Relaxed structures from a DFT study of interstitial H in amorphous In-Ga-Zn oxide (In:Ga:Zn = 3:1:2)

They can include metastable forms and reference structures, such as a clean host or a free molecule. Learned potentials proposed many of the starting structures, and made any amorphous part.

A periodic cell (Ga12In36O96Zn24), relaxed in r2SCAN:
168
Lattice="12.8724 0 0 0 12.8724 0 0 0 12.8724" pbc="T T T"
O 8.226 9.368 0.031
O 4.596 2.133 0.17
O 0.783 3.069 0.169
In 2.504 11.959 0.23
Zn 8.13 11.306 0.385
In 11.544 12.032 0.362
O 8.98 5.184 0.493
In 1.778 7.697 0.458
O 3.626 10.325 0.539
Zn 2.479 2.083 0.607
Ga 11.88 2.687 0.952
O 11.994 4.865 1.015
In 5.802 0.801 1.133
Zn 8.479 2.459 1.27
Ga 11.757 8.73 1.332
O 12.13 0.815 1.422
In 4.804 3.938 1.444
O 7.342 7.179 1.36
Ga 1.033 4.612 1.489
Ga 5.02 7.445 1.495
O 10.192 7.802 1.618
O 2.732 3.724 1.847
O 2.327 0.515 1.908
O 7.016 3.682 1.94
Ga 7.539 5.424 1.863
O 3.175 7.429 1.859
O 11.451 10.493 1.856
O 10.175 2.991 2.038
Zn 10.428 5.139 2.077
In 7.634 9.095 2.118
O 7.806 11.102 2.222
O 7.519 1.094 2.294
O 5.466 5.794 2.32
Zn 4.362 10.471 2.259
O 0.468 8.635 2.368
O 5.568 8.901 2.555
O 5.04 12.304 2.6
O 12.71 2.979 2.798
O 4.948 2.272 2.931
In 0.536 0.949 3.216
O 1.327 5.561 3.168
O 8.789 5.486 3.305
O 11.445 6.298 3.536
In 3.661 0.774 3.571
In 2.025 7.84 3.591
In 7.014 12.355 3.604
Ga 10.931 2.651 3.673
O 3.234 9.818 3.698
In 12.518 10.238 3.745
In 6.837 2.652 3.791
In 9.76 7.343 3.77
Zn 2.538 3.904 3.904
O 8.683 9.04 3.956
O 0.871 11.89 4.073
Zn 5.542 5.828 4.286
O 2.165 1.972 4.55
O 11.609 1.163 4.553
O 8.918 2.486 4.634
In 4.968 8.932 4.681
O 4.092 4.625 4.811
In 12.776 5.376 4.755
O 3.575 7.282 4.868
O 6.357 10.652 4.879
O 6.353 7.4 5.047
O 8.684 12.114 5.002
O 6.613 0.95 5.118
O 11.171 3.905 5.085
O 0.898 9.009 5.086
Zn 10.611 12.499 5.112
O 6.823 4.323 5.153
Ga 8.192 10.327 5.159
O 11.154 10.695 5.289
In 2.29 10.818 5.301
In 8.963 4.558 5.356
O 3.592 12.603 5.447
O 9.31 6.671 5.8
Ga 8.267 1.212 5.933
O 1.655 4.885 5.867
Ga 3.189 5.927 6.057
Zn 5.244 3.823 6.197
Zn 5.199 11.685 6.189
O 4.065 10.031 6.353
In 2.821 1.425 6.609
In 11.286 2.372 6.602
O 12.61 6.519 6.616
O 9.926 0.824 6.718
In 7.578 7.476 6.677
O 8.408 9.589 6.842
O 4.732 2.191 6.945
Zn 10.793 6.954 6.976
Zn 10.334 10.235 7.029
In 0.604 8.487 7.168
O 0.159 1.046 7.331
O 4.47 5.333 7.338
O 1.371 10.682 7.258
O 9.401 3.953 7.355
O 2.511 7.372 7.444
Zn 4.119 8.596 7.602
O 11.361 8.754 7.622
O 7.685 1.955 7.693
Zn 0.866 5.221 7.658
O 12.381 3.744 7.809
O 6.144 11.96 7.834
O 2.277 2.969 7.941
O 6.091 8.352 7.944
In 12.754 11.951 8.015
O 7.381 5.806 8.091
In 5.841 1.156 8.32
O 10.786 11.611 8.339
O 3.149 0.313 8.491
Ga 0.65 2.412 8.498
Ga 7.767 3.859 8.455
Zn 9.298 0.946 8.596
Zn 5.638 6.469 8.604
In 7.093 10.238 8.561
O 10.22 6.483 8.767
In 3.736 4.26 8.995
In 2.883 11.187 8.956
In 10.758 4.413 9.097
O 10.638 2.207 9.226
O 6.027 3.552 9.274
O 3.506 9.23 9.332
O 1.794 5.282 9.397
O 0.422 8.239 9.435
In 2.393 7.317 9.679
In 10.919 8.287 9.692
O 8.818 9.627 9.69
Zn 8.522 6.296 9.762
O 0.933 11.46 9.78
O 8.45 12.724 9.882
O 4.344 6.289 9.988
O 8.796 4.31 10.053
O 5.365 1.039 10.336
Zn 3.328 1.179 10.327
O 0.438 2.118 10.282
In 10.034 11.398 10.356
O 6.084 10.215 10.491
O 12.18 4.693 10.645
O 3.316 3.175 10.709
Ga 11.467 1.861 10.813
O 11.317 9.894 10.947
O 3.663 11.519 10.962
Zn 5.571 12.07 10.999
Zn 0.726 0.046 11.067
O 11.665 0.052 11.101
O 7.437 7.112 11.076
Zn 7.508 9.094 11.143
In 0.499 9.718 11.072
In 1.308 4.001 11.161
In 5.7 2.959 11.339
O 10.37 7.021 11.356
Zn 5.615 6.36 11.541
O 2.266 8.536 11.514
In 4.218 9.5 11.477
Zn 8.206 0.631 11.62
O 2.272 0.787 11.934
Zn 9.09 3.83 11.931
In 12.024 6.063 12.179
O 7.734 2.368 12.255
O 10.736 2.666 12.27
O 9.593 12.144 12.405
O 5.583 4.697 12.466
O 6.674 12.47 12.54
O 5.012 7.881 12.573
O 0.597 11.255 12.579
O 1.36 5.697 12.698
O 12.654 8.101 12.69
In 8.904 7.284 12.781
